Relaxed structures: Im-3m Na(110) on P63/mmc Nb2AlC(10-10)

7 cells of Na(110) on 2 of Nb2AlC(10-10), with [1-10] along [1-210]; the film is strained by +4.7% and −4.9% in the plane and +0.7% along its normal. The learned potential PET-MAD placed the film on the substrate, for up to three pairs of terminations. DFT then relaxed up to 6 Å on each side of the interface, with the rest of the substrate held and the rest of the film rigid, and the same atoms of each slab alone.

The interface (20 Al, 20 C, 28 Na and 40 Nb atoms), relaxed in r2SCAN+rVV10:
108
Lattice="-6.1932 0 0 -3.0966 -13.9224 0 0 0 38.4" pbc="T T F"
Al -6.193 -3.487 7.095
Al -3.097 -3.487 7.095
Nb -4.642 -5.777 7.726
Nb -1.545 -5.777 7.726
Nb -4.643 -1.196 7.726
Nb -1.546 -1.196 7.726
C -6.194 -13.778 8.319
C -3.097 -13.778 8.319
C -6.193 -7.12 8.32
C -3.096 -7.12 8.32
Nb -7.742 -12.704 9.343
Nb -4.645 -12.704 9.343
Nb -7.74 -8.189 9.349
Nb -4.644 -8.189 9.349
Al -4.644 -3.484 9.42
Al -1.547 -3.484 9.42
Nb -6.191 -5.733 10.218
Nb -3.095 -5.733 10.218
Nb -6.19 -1.23 10.225
Nb -3.093 -1.23 10.225
Al -6.192 -10.445 10.287
Al -3.096 -10.445 10.287
C -7.741 -13.9 11.126
C -4.644 -13.9 11.126
C -7.741 -6.981 11.127
C -4.644 -6.981 11.127
Nb -6.194 -12.675 12.019
Nb -3.097 -12.675 12.019
Nb -6.193 -8.208 12.02
Nb -3.096 -8.208 12.02
Al -6.195 -3.483 11.99
Al -3.099 -3.483 11.99
Al -7.742 -10.442 12.89
Al -4.645 -10.442 12.89
Nb -4.645 -5.711 12.89
Nb -1.548 -5.711 12.89
Nb -4.645 -1.25 12.89
Nb -1.548 -1.25 12.89
C -6.193 -6.961 13.784
C -3.097 -6.961 13.784
C -3.097 0 13.784
C 0 0 13.784
Nb -7.741 -12.672 14.677
Nb -4.645 -12.672 14.677
Nb -7.742 -8.212 14.677
Nb -4.645 -8.212 14.677
Al -4.645 -3.481 14.677
Al -1.548 -3.481 14.677
Nb -6.191 -5.701 15.548
Nb -3.095 -5.705 15.546
Nb -6.193 -1.26 15.548
Nb -3.096 -1.257 15.546
Al -6.193 -10.443 15.566
Al -3.096 -10.441 15.565
C -4.642 -6.921 16.464
C -1.547 -6.921 16.464
C -4.643 -0.04 16.464
C -1.548 -0.04 16.464
Nb -6.189 -12.704 17.335
Nb -3.093 -12.705 17.334
Nb -6.192 -8.179 17.334
Nb -3.096 -8.179 17.334
Al -3.093 -3.481 17.338
Al -6.189 -3.481 17.383
Al -7.739 -10.443 18.117
Al -4.641 -10.441 18.117
Nb -4.634 -5.729 18.257
Nb -1.551 -5.729 18.257
Nb -4.635 -1.232 18.256
Nb -1.552 -1.233 18.257
C -6.188 -6.84 19.243
C -6.19 -0.122 19.242
C -3.092 -6.836 19.274
C -3.094 -0.125 19.275
Nb -7.748 -12.713 19.892
Nb -4.631 -12.713 19.89
Nb -7.726 -8.172 19.888
Nb -4.649 -8.171 19.893
Al -6.187 -10.482 20.491
Al -3.091 -10.402 20.494
Na -3.08 -3.482 20.579
Na -6.17 -5.44 21.443
Na -6.17 -1.528 21.437
Na -6.174 -13.713 22.597
Na -3.076 -7.191 22.603
Na -3.116 -11.941 22.995
Na -6.209 -8.954 22.996
Na -1.318 -3.474 24.464
Na -4.344 -5.37 25.323
Na -4.348 -1.584 25.332
Na -7.005 -11.454 25.63
Na -3.907 -9.429 25.632
Na -4.17 -13.618 25.696
Na -7.259 -7.259 25.692
Na -7.6 -13.423 28.548
Na -4.503 -11.434 28.548
Na -7.6 -9.445 28.548
Na -4.503 -7.456 28.548
Na -1.407 -5.468 28.548
Na -4.503 -3.479 28.548
Na -1.407 -1.49 28.548
Na -4.503 -13.419 31.525
Na -7.6 -11.43 31.525
Na -4.503 -9.441 31.525
Na -7.6 -7.452 31.525
Na -4.503 -5.463 31.525
Na -1.407 -3.475 31.525
Na -4.503 -1.486 31.525

The slab of P63/mmc Nb2AlC(10-10) alone (20 Al, 20 C and 40 Nb atoms), relaxed in r2SCAN+rVV10:
80
Lattice="-6.1932 0 0 -3.0966 -13.9224 0 0 0 26.88" pbc="T T F"
Al -6.193 -3.487 6.756
Al -3.097 -3.487 6.756
Nb -4.642 -5.777 7.387
Nb -1.545 -5.777 7.387
Nb -4.643 -1.196 7.388
Nb -1.546 -1.196 7.388
C -6.194 -13.778 7.98
C -3.097 -13.778 7.98
C -6.193 -7.12 7.981
C -3.096 -7.12 7.981
Nb -7.742 -12.704 9.004
Nb -4.645 -12.704 9.004
Nb -7.74 -8.189 9.011
Nb -4.644 -8.189 9.011
Al -4.644 -3.484 9.081
Al -1.547 -3.484 9.081
Al -6.192 -10.445 9.948
Al -3.096 -10.445 9.948
Nb -6.191 -5.733 9.879
Nb -3.095 -5.733 9.879
Nb -6.19 -1.23 9.886
Nb -3.093 -1.23 9.886
C -7.741 -13.9 10.787
C -4.644 -13.9 10.787
C -7.741 -6.981 10.788
C -4.644 -6.981 10.788
Nb -6.194 -12.675 11.68
Nb -3.097 -12.675 11.68
Nb -6.193 -8.208 11.681
Nb -3.096 -8.208 11.681
Al -6.195 -3.483 11.651
Al -3.099 -3.483 11.651
Al -7.742 -10.442 12.551
Al -4.645 -10.442 12.551
Nb -4.645 -5.711 12.551
Nb -1.548 -5.711 12.551
Nb -4.645 -1.25 12.551
Nb -1.548 -1.25 12.551
C -6.193 -6.961 13.445
C -3.097 -6.961 13.445
C -3.097 0 13.445
C 0 0 13.445
Nb -7.741 -12.672 14.339
Nb -4.645 -12.672 14.339
Nb -7.742 -8.212 14.339
Nb -4.645 -8.212 14.339
Al -4.645 -3.481 14.339
Al -1.548 -3.481 14.339
Al -6.193 -10.442 15.234
Al -3.097 -10.442 15.234
Nb -6.193 -5.706 15.21
Nb -3.096 -5.706 15.21
Nb -6.193 -1.256 15.209
Nb -3.097 -1.256 15.209
C -4.645 -6.919 16.119
C -1.548 -6.919 16.119
C -4.645 -0.042 16.118
C -1.548 -0.042 16.118
Nb -6.193 -12.703 16.992
Nb -3.097 -12.703 16.992
Nb -6.193 -8.181 16.992
Nb -3.097 -8.181 16.992
Al -6.193 -3.481 17.029
Al -3.097 -3.481 17.029
Al -7.742 -10.442 17.794
Al -4.645 -10.442 17.794
Nb -4.644 -5.745 17.924
Nb -1.548 -5.745 17.924
Nb -4.645 -1.217 17.923
Nb -1.549 -1.217 17.923
C -6.192 -6.864 18.917
C -3.096 -6.864 18.917
C -6.194 -0.098 18.916
C -3.097 -0.098 18.916
Nb -7.741 -12.658 19.508
Nb -4.645 -12.658 19.508
Nb -7.741 -8.227 19.508
Nb -4.644 -8.228 19.508
Al -6.193 -10.442 20.342
Al -3.096 -10.442 20.342

The strained slab of Im-3m Na(110) alone (28 Na atoms), relaxed in r2SCAN+rVV10:
28
Lattice="-6.1932 0 0 -3.0966 -13.9224 0 0 0 22.4" pbc="T T F"
Na -3.742 -3.467 6.745
Na -6.839 -13.412 6.76
Na -3.743 -11.424 6.755
Na -6.839 -9.429 6.753
Na -3.741 -7.442 6.76
Na -6.841 -5.453 6.769
Na -0.649 -1.479 6.77
Na -3.823 -13.405 9.725
Na -6.919 -11.417 9.718
Na -3.825 -9.432 9.719
Na -6.92 -7.445 9.726
Na -3.827 -5.452 9.712
Na -6.924 -3.465 9.731
Na -3.827 -1.477 9.71
Na -7.527 -13.414 12.678
Na -4.43 -11.425 12.678
Na -7.527 -9.437 12.678
Na -4.431 -7.448 12.678
Na -1.334 -5.459 12.678
Na -4.431 -3.47 12.678
Na -1.334 -1.481 12.678
Na -4.43 -13.41 15.655
Na -7.527 -11.421 15.655
Na -4.43 -9.432 15.655
Na -7.527 -7.444 15.655
Na -4.43 -5.455 15.655
Na -1.334 -3.466 15.655
Na -4.43 -1.477 15.655
